Relaxed point defects in ZnTiN2 (Pm)

Each is one defect in a periodic cell, named by the atoms that it adds and removes. Nearby atoms may have rearranged, and its site needn't be the most stable one. Unless it was free, the lattice is the bulk crystal's, which may come from another functional.

Ti in place of one Zn atom (N96Ti49Zn47, charge +2), relaxed in r2SCAN+rVV10:
192
Lattice="0.026 9.7934 -10.3719 -0.026 9.7934 10.3719 11.2973 9.7934 -0.0086" pbc="T T T"
N 3.236 11.487 -8.468
N 6.236 16.306 -8.474
N 8.972 17.868 -8.477
N 0.59 9.789 -8.328
Ti 2.365 9.79 -7.9
Ti 2.36 13.091 -7.829
Zn 5.213 14.706 -7.776
Ti 8.026 16.338 -7.834
Zn 10.874 17.963 -7.785
Zn 10.873 21.199 -7.785
N 2.468 9.792 -5.927
N 2.319 13.003 -5.866
N 7.95 12.99 -5.851
N 7.965 16.397 -5.86
N 5.114 11.525 -5.759
N 10.805 17.867 -5.77
N 8.144 19.585 -5.76
N 10.805 21.304 -5.771
N 5.24 14.695 -5.74
N 5.139 17.862 -5.744
Ti 0.458 6.525 -5.192
Ti 3.31 8.16 -5.221
Ti 3.309 11.424 -5.219
Ti 0.456 13.06 -5.192
Ti 6.1 13.063 -5.192
Zn 3.309 14.705 -5.172
Zn 8.942 14.691 -5.179
Ti 6.109 16.329 -5.194
Ti 8.974 17.968 -5.199
Ti 8.974 21.203 -5.199
Zn 0.469 9.792 -5.105
Zn 6.144 19.589 -5.117
N 0.567 6.503 -3.29
N 3.275 8.068 -3.33
N 3.275 11.516 -3.328
N 8.928 11.531 -3.286
N 0.567 13.085 -3.29
N 6.211 13.086 -3.291
N 0.562 16.295 -3.274
N 6.219 16.295 -3.287
N 3.279 17.846 -3.26
N 8.936 17.848 -3.297
N 8.936 21.324 -3.297
N 0.487 9.795 -3.178
N 6.112 9.796 -3.187
N 6.127 19.589 -3.172
N 3.246 14.679 -3.142
N 8.896 14.689 -3.144
Ti 2.357 6.543 -2.648
Zn 5.209 8.218 -2.61
Zn 2.316 9.791 -2.606
Zn 7.949 9.794 -2.621
Zn 5.21 11.375 -2.608
Ti 2.358 13.042 -2.649
Ti 8.005 13.053 -2.642
Zn 5.194 14.692 -2.593
Zn 10.837 14.694 -2.595
Ti 2.355 16.315 -2.643
Ti 8.01 16.327 -2.643
Zn 5.225 18.006 -2.615
Zn 10.866 18.013 -2.605
Zn 7.964 19.585 -2.614
Zn 5.222 21.172 -2.613
Zn 10.866 21.164 -2.605
Ti 8.011 22.845 -2.643
Zn 10.836 24.481 -2.596
N 2.3 3.211 -0.656
N 2.296 6.605 -0.674
N 2.295 12.977 -0.675
N 7.952 12.981 -0.663
N 2.301 16.374 -0.658
N 7.945 16.388 -0.664
N 7.945 22.784 -0.663
N 5.126 8.065 -0.573
N 2.484 9.792 -0.578
N 8.133 9.792 -0.578
N 5.126 11.522 -0.572
N 5.228 14.688 -0.553
N 10.872 14.685 -0.553
N 5.122 17.858 -0.566
N 10.78 17.861 -0.568
N 8.13 19.586 -0.573
N 5.12 21.315 -0.564
N 10.779 21.313 -0.569
N 10.872 24.488 -0.553
N 10.799 11.506 -0.543
N 2.485 19.587 -0.518
N 10.799 27.668 -0.544
Ti 0.444 3.271 -0.003
Zn 3.294 4.921 0.001
Ti 0.445 6.534 -0.001
Ti 6.094 6.535 -0.011
Ti 3.31 8.175 -0.003
Ti 8.96 8.177 -0.015
Ti 3.31 11.409 -0.003
Ti 8.96 11.408 -0.014
Ti 0.444 13.052 -0.001
Ti 6.094 13.052 -0.009
Zn 3.292 14.661 -0.003
Zn 8.931 14.688 0.007
Ti 0.445 16.316 -0.005
Ti 6.095 16.315 -0.008
Ti 3.315 17.943 -0.048
Ti 8.958 17.965 -0.007
Zn 0.472 19.587 0.01
Ti 3.313 21.23 -0.046
Ti 8.958 21.207 -0.007
Ti 6.095 22.857 -0.007
Zn 8.931 24.484 0.007
Zn 0.488 9.795 0.077
Zn 6.126 9.795 0.06
Zn 6.14 19.587 0.054
N 0.551 3.295 1.916
N 0.554 6.506 1.908
N 3.264 8.058 1.905
N 3.265 11.527 1.904
N 8.946 11.51 1.896
N 0.555 13.083 1.907
N 6.212 13.078 1.899
N 0.553 16.287 1.914
N 6.186 16.295 1.9
N 8.908 17.844 1.901
N 3.213 17.89 1.902
N 8.908 21.329 1.901
N 6.185 22.878 1.901
N 3.238 4.898 2.038
N 0.459 9.795 2.018
N 6.108 9.795 2.003
N 3.239 14.686 2.035
N 8.879 14.684 2.043
N 6.09 19.589 1.998
N 8.877 24.488 2.042
Ti 8.002 13.042 2.54
Ti 2.337 16.287 2.541
Ti 7.987 16.322 2.545
Ti 7.987 22.85 2.545
Ti 2.342 6.545 2.555
Zn 5.199 8.222 2.588
Zn 2.291 9.793 2.59
Zn 7.937 9.793 2.575
Zn 5.2 11.371 2.589
Ti 2.343 13.041 2.554
Zn 5.186 14.677 2.598
Zn 10.817 14.709 2.597
Zn 5.231 17.996 2.589
Zn 10.844 18.015 2.589
Zn 7.937 19.587 2.568
Zn 5.226 21.179 2.591
Zn 10.845 21.163 2.588
Zn 10.814 24.464 2.597
N 2.283 6.603 4.532
N 2.283 12.982 4.53
N 7.939 12.981 4.512
N 2.294 16.374 4.504
N 7.925 16.388 4.521
N 2.471 9.793 4.632
N 5.112 11.52 4.628
N 5.214 14.685 4.633
N 10.857 14.687 4.633
N 5.09 17.855 4.613
N 10.763 17.865 4.631
N 8.107 19.586 4.608
N 10.762 21.311 4.629
N 10.856 24.486 4.632
Ti 0.426 6.533 5.189
Ti 3.297 8.173 5.195
Ti 3.297 11.413 5.195
Ti 0.427 13.054 5.189
Ti 6.084 13.051 5.179
Zn 3.282 14.671 5.198
Zn 8.917 14.687 5.193
Ti 6.074 16.316 5.18
Ti 8.938 17.966 5.177
Zn 6.117 19.588 5.247
Ti 8.938 21.207 5.177
Zn 0.473 9.798 5.279
N 3.251 11.533 7.112
N 0.537 13.087 7.098
N 6.193 13.087 7.086
N 6.184 16.296 7.081
N 8.901 17.849 7.086
N 0.447 9.796 7.231
N 3.22 14.7 7.229
N 8.869 14.691 7.228
Ti 2.329 13.065 7.73
Ti 7.978 16.327 7.728
Zn 2.288 9.792 7.755
Zn 5.167 14.69 7.78
Zn 10.83 18.006 7.768
Zn 10.831 21.173 7.769
N 7.926 16.398 9.708
N 5.202 14.691 9.819

Zn in place of one Ti atom (N96Ti47Zn49, charge -2), loosely relaxed in r2SCAN+rVV10:
192
Lattice="0.026 9.7934 -10.3719 -0.026 9.7934 10.3719 11.2973 9.7934 -0.0086" pbc="T T T"
N 3.29 11.512 -8.454
N 6.227 16.299 -8.457
N 8.936 17.849 -8.457
N 0.482 9.78 -8.33
Zn 2.321 9.801 -7.79
Ti 2.374 13.063 -7.793
Zn 5.19 14.694 -7.772
Ti 8.018 16.328 -7.819
Zn 10.869 18.006 -7.777
Zn 10.908 21.188 -7.78
N 7.966 12.996 -5.851
N 2.342 12.992 -5.788
N 7.961 16.39 -5.843
N 2.504 9.793 -5.741
N 5.158 11.524 -5.734
N 5.247 14.694 -5.727
N 5.146 17.863 -5.735
N 10.79 17.856 -5.737
N 8.143 19.583 -5.745
N 10.786 21.299 -5.707
Ti 0.461 6.526 -5.176
Ti 3.322 8.169 -5.181
Ti 3.336 11.415 -5.171
Ti 0.461 13.062 -5.222
Ti 6.118 13.061 -5.179
Zn 3.31 14.698 -5.162
Zn 8.958 14.692 -5.168
Ti 6.11 16.326 -5.18
Ti 8.971 17.964 -5.184
Ti 8.97 21.208 -5.184
Zn 0.505 9.79 -5.103
Zn 6.148 19.595 -5.106
N 0.569 6.505 -3.281
N 3.287 8.056 -3.277
N 3.292 11.525 -3.263
N 8.923 11.531 -3.289
N 0.565 13.088 -3.296
N 6.22 13.09 -3.273
N 0.566 16.3 -3.265
N 6.213 16.299 -3.274
N 3.281 17.853 -3.275
N 8.927 17.851 -3.278
N 8.927 21.327 -3.272
N 0.476 9.791 -3.159
N 6.129 9.792 -3.164
N 6.12 19.594 -3.164
N 3.254 14.696 -3.126
N 8.9 14.697 -3.144
Ti 2.353 13.054 -2.654
Ti 2.361 6.529 -2.627
Zn 5.214 8.218 -2.586
Zn 2.313 9.788 -2.596
Zn 7.966 9.796 -2.591
Zn 5.226 11.375 -2.588
Ti 8.019 13.061 -2.629
Zn 5.196 14.691 -2.579
Ti 2.358 16.33 -2.631
Ti 8.009 16.325 -2.63
Zn 5.213 18.015 -2.587
Zn 10.865 18.004 -2.589
Zn 7.956 19.587 -2.599
Zn 5.202 21.17 -2.582
Zn 10.868 21.17 -2.607
Ti 8.003 22.847 -2.635
Zn 10.843 24.481 -2.597
Zn 10.855 14.679 -2.534
N 2.368 3.189 -0.673
N 2.314 6.6 -0.663
N 2.299 12.993 -0.671
N 7.953 13.01 -0.663
N 2.298 16.388 -0.657
N 7.937 16.4 -0.661
N 7.95 22.783 -0.661
N 2.487 9.799 -0.56
N 8.129 9.774 -0.563
N 5.14 11.522 -0.551
N 10.742 11.453 -0.552
N 10.768 17.885 -0.558
N 2.477 19.576 -0.559
N 8.131 19.595 -0.563
N 10.781 21.319 -0.565
N 10.871 24.478 -0.555
N 10.778 27.636 -0.56
N 5.135 8.07 -0.549
N 5.226 14.693 -0.542
N 10.867 14.762 -0.546
N 5.131 17.868 -0.55
N 5.142 21.319 -0.547
Zn 3.268 4.869 0.01
Ti 0.437 6.517 0.007
Ti 6.094 6.532 0.007
Ti 3.309 8.168 0.003
Ti 8.96 8.172 0.001
Ti 3.316 11.42 -0.008
Ti 8.995 11.417 0
Ti 0.449 13.058 -0.001
Ti 6.109 13.062 0.002
Zn 3.29 14.691 0.013
Zn 8.98 14.696 0.013
Ti 0.444 16.32 0.004
Ti 6.092 16.329 0.003
Ti 3.303 17.971 0.004
Ti 8.961 17.967 -0.004
Ti 3.294 21.223 0.012
Ti 8.961 21.212 -0.004
Ti 6.094 22.852 0.004
Zn 8.936 24.485 0.009
Zn 0.438 3.259 0.09
Zn 0.486 9.792 0.08
Zn 6.15 9.797 0.084
Zn 0.463 19.626 0.091
Zn 6.131 19.6 0.085
N 0.552 6.509 1.936
N 3.269 8.07 1.907
N 3.27 11.537 1.901
N 8.929 11.544 1.938
N 0.554 13.088 1.904
N 6.206 13.086 1.908
N 0.55 16.291 1.912
N 6.198 16.298 1.911
N 3.267 17.844 1.914
N 8.92 17.849 1.907
N 8.916 21.325 1.903
N 6.202 22.883 1.917
N 3.234 4.93 2.049
N 0.461 9.805 2.024
N 6.111 9.797 2.029
N 3.237 14.688 2.049
N 6.113 19.59 2.03
N 8.885 24.485 2.044
N 0.577 3.293 2.114
N 8.883 14.7 2.06
Ti 7.993 22.849 2.547
Ti 2.34 6.541 2.557
Zn 5.196 8.22 2.595
Zn 2.299 9.796 2.584
Zn 7.954 9.812 2.582
Zn 5.203 11.38 2.592
Ti 2.345 13.054 2.554
Ti 8.004 13.057 2.557
Zn 5.182 14.687 2.6
Zn 10.838 14.686 2.606
Ti 2.343 16.326 2.553
Ti 7.993 16.328 2.551
Zn 5.2 18.011 2.594
Zn 10.858 18.008 2.581
Zn 7.949 19.583 2.583
Zn 5.183 21.167 2.59
Zn 10.849 21.174 2.59
Zn 10.827 24.481 2.6
N 2.288 6.6 4.545
N 2.287 12.991 4.524
N 7.935 12.995 4.54
N 2.288 16.389 4.525
N 7.931 16.394 4.53
N 2.474 9.796 4.622
N 5.121 11.527 4.633
N 5.211 14.693 4.641
N 5.121 17.862 4.635
N 10.762 17.871 4.627
N 8.122 19.588 4.62
N 10.765 21.318 4.622
N 10.861 24.485 4.633
N 10.848 14.713 4.672
Ti 0.43 6.541 5.196
Ti 3.296 8.174 5.191
Ti 3.296 11.42 5.194
Ti 0.432 13.059 5.205
Ti 6.083 13.061 5.19
Zn 3.272 14.688 5.209
Zn 8.918 14.696 5.206
Ti 6.08 16.324 5.189
Ti 8.945 17.967 5.185
Ti 8.948 21.214 5.187
Zn 0.472 9.806 5.264
Zn 6.128 19.591 5.265
N 3.252 11.528 7.09
N 0.531 13.084 7.094
N 6.185 13.09 7.097
N 6.186 16.294 7.097
N 8.904 17.845 7.091
N 0.443 9.803 7.196
N 3.221 14.692 7.233
N 8.867 14.692 7.242
Ti 7.978 16.329 7.741
Zn 2.273 9.801 7.784
Ti 2.327 13.051 7.781
Zn 5.154 14.69 7.796
Zn 10.84 18.022 7.779
Zn 10.843 21.173 7.832
N 7.92 16.388 9.713
N 5.208 14.696 9.832
